Relaxed surfaces of MnSb2O6 (P42/mnm)

Miller indices refer to the conventional cell with roughly a = 4.7 Å, c = 9.3 Å. A slab's termination, or an adsorbate's site, needn't be the most stable one. Unless it was free, the lattice is the bulk crystal's, which may come from another functional.

A (110) slab (8 Mn, 48 O and 16 Sb atoms), relaxed in r2SCAN:
72
Lattice="6.6774 0 0 0 9.436 0 0 0 26.98" pbc="T T F"
O 0 4.718 7.321
O 0 1.484 7.513
O 0 7.952 7.513
Sb 3.339 1.576 8.357
Sb 3.339 7.86 8.357
Sb 0 3.167 8.533
Sb 0 6.269 8.533
Mn 0 0 8.649
O 2.022 3.305 8.574
O 4.656 3.305 8.574
Mn 3.339 4.718 8.631
O 2.022 6.131 8.574
O 4.656 6.131 8.574
O 1.906 0 8.853
O 4.772 0 8.853
O 0 1.646 9.931
O 0 4.718 9.924
O 0 7.79 9.931
O 3.339 1.741 10.463
O 3.339 7.695 10.463
O 3.339 4.718 10.685
Mn 3.339 0 11.58
Mn 0 4.718 11.849
O 1.264 0 11.879
O 5.413 0 11.879
Sb 0 1.569 11.889
O 1.321 3.089 11.906
Sb 3.339 3.118 11.85
O 5.357 3.089 11.906
O 1.321 6.347 11.906
Sb 3.339 6.319 11.85
O 5.357 6.347 11.906
Sb 0 7.867 11.889
O 3.339 1.605 13.114
O 3.339 7.831 13.114
O 3.339 4.718 13.152
O 0 4.718 13.828
O 0 1.605 13.866
O 0 7.831 13.866
O 2.074 0 15.101
O 4.603 0 15.101
Sb 3.339 1.569 15.091
Sb 0 3.117 15.13
O 2.018 3.089 15.074
O 4.659 3.089 15.074
Mn 3.339 4.718 15.131
Sb 0 6.319 15.13
O 2.018 6.347 15.074
O 4.659 6.347 15.074
Sb 3.339 7.867 15.091
Mn 0 0 15.401
O 0 4.718 16.295
O 0 1.741 16.517
O 0 7.695 16.517
O 3.339 1.646 17.049
O 3.339 7.79 17.049
O 3.339 4.718 17.056
O 1.433 0 18.127
O 5.244 0 18.127
Mn 3.339 0 18.331
Mn 0 4.718 18.349
Sb 3.339 3.167 18.448
O 1.317 3.305 18.406
O 5.36 3.305 18.406
O 1.317 6.131 18.406
O 5.36 6.131 18.406
Sb 3.339 6.269 18.448
Sb 0 1.576 18.623
Sb 0 7.86 18.623
O 3.339 1.484 19.467
O 3.339 7.952 19.467
O 3.339 4.718 19.66

A (100) slab (12 Mn, 72 O and 24 Sb atoms), relaxed in r2SCAN:
108
Lattice="9.436 0 0 0 9.4433 0 0 0 27.9819" pbc="T T F"
O 1.757 4.11 6.98
O 7.679 4.11 6.98
O 1.757 8.832 6.98
O 7.679 8.832 6.98
O 4.718 3.839 7.205
O 4.718 8.56 7.205
Mn 0 4.585 7.828
Mn 0 9.307 7.828
Sb 3.145 4.613 8.131
Sb 6.291 4.613 8.131
Sb 3.145 9.335 8.131
Sb 6.291 9.335 8.131
O 4.718 0.983 8.871
O 4.718 5.704 8.871
O 1.685 1.046 8.952
O 7.751 1.046 8.952
O 1.685 5.767 8.952
O 7.751 5.767 8.952
O 0 3.263 9.553
O 3.081 3.323 9.586
O 6.355 3.323 9.586
O 0 7.984 9.553
O 3.081 8.045 9.586
O 6.355 8.045 9.586
Sb 1.566 2.332 10.434
Sb 7.87 2.332 10.434
Sb 1.566 7.053 10.434
Sb 7.87 7.053 10.434
Mn 4.718 2.284 10.498
Mn 4.718 7.006 10.498
O 0 1.44 11.314
O 0 6.161 11.314
O 3.047 1.351 11.379
O 6.389 1.351 11.379
O 3.047 6.072 11.379
O 6.389 6.072 11.379
O 1.651 3.714 11.88
O 7.785 3.714 11.88
O 4.718 3.788 11.942
O 1.651 8.436 11.88
O 7.785 8.436 11.88
O 4.718 8.51 11.942
Mn 0 4.682 12.808
Sb 3.132 4.68 12.809
Sb 6.304 4.68 12.809
Mn 0 9.404 12.808
Sb 3.132 9.402 12.809
Sb 6.304 9.402 12.809
O 1.656 0.918 13.75
O 4.718 0.855 13.675
O 7.78 0.918 13.75
O 1.656 5.64 13.75
O 4.718 5.577 13.675
O 7.78 5.64 13.75
O 3.063 3.279 14.232
O 6.373 3.279 14.232
O 3.063 8 14.232
O 6.373 8 14.232
O 0 3.217 14.307
O 0 7.938 14.307
Sb 1.586 2.32 15.172
Mn 4.718 2.322 15.174
Sb 7.85 2.32 15.172
Sb 1.586 7.041 15.172
Mn 4.718 7.044 15.174
Sb 7.85 7.041 15.172
O 0 1.428 16.039
O 0 6.15 16.039
O 3.068 1.354 16.102
O 6.368 1.354 16.102
O 3.068 6.076 16.102
O 6.368 6.076 16.102
O 1.672 3.712 16.603
O 7.764 3.712 16.603
O 1.672 8.433 16.603
O 7.764 8.433 16.603
O 4.718 3.8 16.67
O 4.718 8.522 16.67
Mn 0 4.646 17.482
Sb 3.152 4.694 17.548
Sb 6.284 4.694 17.548
Mn 0 9.368 17.482
Sb 3.152 9.416 17.548
Sb 6.284 9.416 17.548
O 4.718 0.903 18.43
O 1.637 0.964 18.396
O 7.8 0.964 18.396
O 4.718 5.625 18.43
O 1.637 5.686 18.396
O 7.799 5.686 18.396
O 3.031 3.409 19.032
O 6.405 3.409 19.032
O 3.031 8.131 19.032
O 6.405 8.131 19.032
O 0 3.344 19.112
O 0 8.066 19.112
Sb 1.573 2.254 19.851
Sb 7.863 2.254 19.851
Sb 1.573 6.975 19.851
Sb 7.863 6.975 19.851
Mn 4.718 2.227 20.158
Mn 4.718 6.949 20.158
O 0 1.481 20.778
O 0 6.203 20.778
O 2.958 1.751 21.004
O 6.478 1.751 21.004
O 2.958 6.473 21.004
O 6.478 6.473 21.004

A (112) slab (8 Mn, 48 O and 16 Sb atoms), relaxed in r2SCAN:
72
Lattice="6.6774 0 0 0 11.5597 0 0 0 24.4922" pbc="T T F"
O 1.453 0.768 7.124
O 5.224 0.768 7.124
O 3.339 2.77 7.204
Sb 3.339 0.703 7.416
Sb 3.339 6.429 7.373
O 3.339 10.27 7.56
Mn 0 1.71 7.997
O 2.063 7.725 8.202
O 4.615 7.725 8.202
O 0 9.506 8.176
O 0 5.812 8.403
Mn 0 7.673 8.383
O 3.339 5.237 8.911
Sb 3.339 3.235 9.047
O 1.304 3.284 9.018
O 5.373 3.284 9.018
Sb 3.339 9.09 9.079
O 3.339 1.24 9.347
O 0 0.675 9.845
Sb 0 4.514 9.865
Sb 0 10.228 9.959
O 2.003 10.214 10.032
O 4.674 10.214 10.032
O 0 8.217 10.324
O 3.339 7.907 10.753
Mn 3.339 0.007 10.943
O 3.339 3.689 10.977
O 1.265 5.726 10.962
O 5.412 5.726 10.962
Mn 3.339 5.787 10.981
O 0 3.256 11.499
Sb 0 1.286 11.773
O 1.999 1.364 11.817
O 4.678 1.364 11.817
Sb 0 7.001 11.858
O 0 10.816 11.907
Sb 3.339 2.619 12.634
O 3.339 10.364 12.585
O 1.339 8.256 12.675
Sb 3.339 8.334 12.72
O 5.338 8.256 12.675
O 3.339 6.364 12.994
Mn 0 3.833 13.511
O 2.073 3.894 13.53
O 4.604 3.894 13.53
O 0 5.93 13.515
Mn 0 9.613 13.549
O 0 1.713 13.74
O 3.339 1.403 14.169
O 1.335 10.965 14.46
Sb 3.339 10.952 14.533
O 5.342 10.965 14.46
Sb 3.339 5.105 14.627
O 3.339 8.945 14.648
O 0 8.379 15.145
Sb 0 0.529 15.414
Sb 0 6.385 15.446
O 2.034 6.336 15.474
O 4.643 6.336 15.474
O 0 4.382 15.581
Mn 3.339 1.947 16.11
O 3.339 3.808 16.09
O 3.339 0.114 16.316
O 1.276 1.895 16.291
O 5.401 1.895 16.291
Mn 3.339 7.911 16.497
O 0 10.91 16.933
Sb 0 3.19 17.119
Sb 0 8.916 17.076
O 0 6.849 17.289
O 1.885 8.851 17.37
O 4.792 8.851 17.37

A (101) slab (12 Mn, 72 O and 24 Sb atoms), relaxed in r2SCAN:
108
Lattice="9.4433 0 0 4.7216 10.5514 0 0 0 26.9476" pbc="T T F"
O 5.185 1.875 7.016
O 9.907 1.875 7.016
O 8.243 8.849 7.198
O 12.965 8.849 7.199
Mn 9.246 10.535 7.323
Mn 13.968 10.535 7.323
O 5.523 4.554 8.384
O 10.245 4.554 8.384
Sb 4.748 2.761 8.617
Sb 9.469 2.761 8.617
Sb 7.199 8.136 8.606
Sb 11.921 8.136 8.606
O 6.066 9.897 8.592
O 10.788 9.897 8.592
O 3.273 6.37 8.657
O 7.995 6.37 8.657
O 3.556 1.118 8.807
O 8.278 1.118 8.807
O 5.618 7.402 9.608
O 10.34 7.402 9.608
Sb 4.668 5.622 9.818
Sb 9.39 5.622 9.818
O 1.292 2.085 9.921
O 6.014 2.085 9.921
O 3.712 3.811 9.976
O 8.433 3.811 9.976
Sb 2.261 0.356 10.056
Sb 6.982 0.356 10.056
O 7.927 9.132 10.148
O 12.649 9.132 10.148
O 6.074 5.075 11.197
O 10.795 5.075 11.197
Mn 4.697 8.396 11.347
Mn 9.419 8.396 11.347
O 5.595 10.323 11.327
O 10.317 10.323 11.327
Mn 2.316 3.185 11.405
Mn 7.038 3.185 11.405
O 3.744 6.515 11.4
O 8.466 6.515 11.4
O 3.232 1.266 11.548
O 7.954 1.266 11.548
O 6.158 7.77 12.62
O 10.88 7.77 12.62
O 5.549 2.503 12.739
O 10.271 2.503 12.739
Sb 7.043 5.956 12.707
Sb 11.765 5.956 12.707
Sb 4.653 0.695 12.814
Sb 9.375 0.695 12.814
O 8.451 9.481 12.947
O 13.172 9.481 12.946
O 3.268 4.216 12.969
O 7.99 4.216 12.969
O 1.369 0.007 14.002
O 6.09 0.007 14.002
O 5.629 5.271 13.977
O 10.351 5.271 13.977
Sb 7.014 8.792 14.134
Sb 11.735 8.792 14.134
Sb 4.682 3.532 14.241
Sb 9.403 3.532 14.241
O 3.188 6.984 14.209
O 7.91 6.984 14.209
O 3.797 1.718 14.328
O 8.518 1.718 14.328
O 5.593 8.222 15.4
O 10.315 8.222 15.4
O 1.383 2.973 15.548
O 6.105 2.973 15.548
Mn 4.677 6.303 15.543
Mn 9.399 6.303 15.543
Mn 2.336 1.091 15.602
Mn 7.058 1.091 15.602
O 7.956 9.716 15.621
O 12.678 9.716 15.621
O 3.712 4.412 15.751
O 8.433 4.412 15.751
O 0.845 0.355 16.799
O 5.566 0.355 16.799
Sb 4.621 9.131 16.892
Sb 9.342 9.131 16.892
O 6.072 5.676 16.972
O 10.794 5.676 16.972
O 3.651 7.403 17.027
O 8.373 7.403 17.027
Sb 2.307 3.866 17.13
Sb 7.028 3.866 17.13
O 3.257 2.085 17.339
O 7.979 2.085 17.339
O 5.915 8.368 18.141
O 10.637 8.368 18.141
Sb 4.837 1.351 18.341
Sb 9.559 1.351 18.341
O 5.633 3.117 18.291
O 10.355 3.117 18.291
Sb 7.108 6.726 18.331
Sb 11.829 6.726 18.331
O 8.427 10.141 18.356
O 13.148 10.141 18.356
O 3.161 4.934 18.564
O 7.883 4.934 18.564
Mn 6.885 9.504 19.627
Mn 11.607 9.504 19.627
O 1.16 0.638 19.749
O 5.882 0.638 19.749
O 7.545 7.612 19.932
O 12.266 7.612 19.932
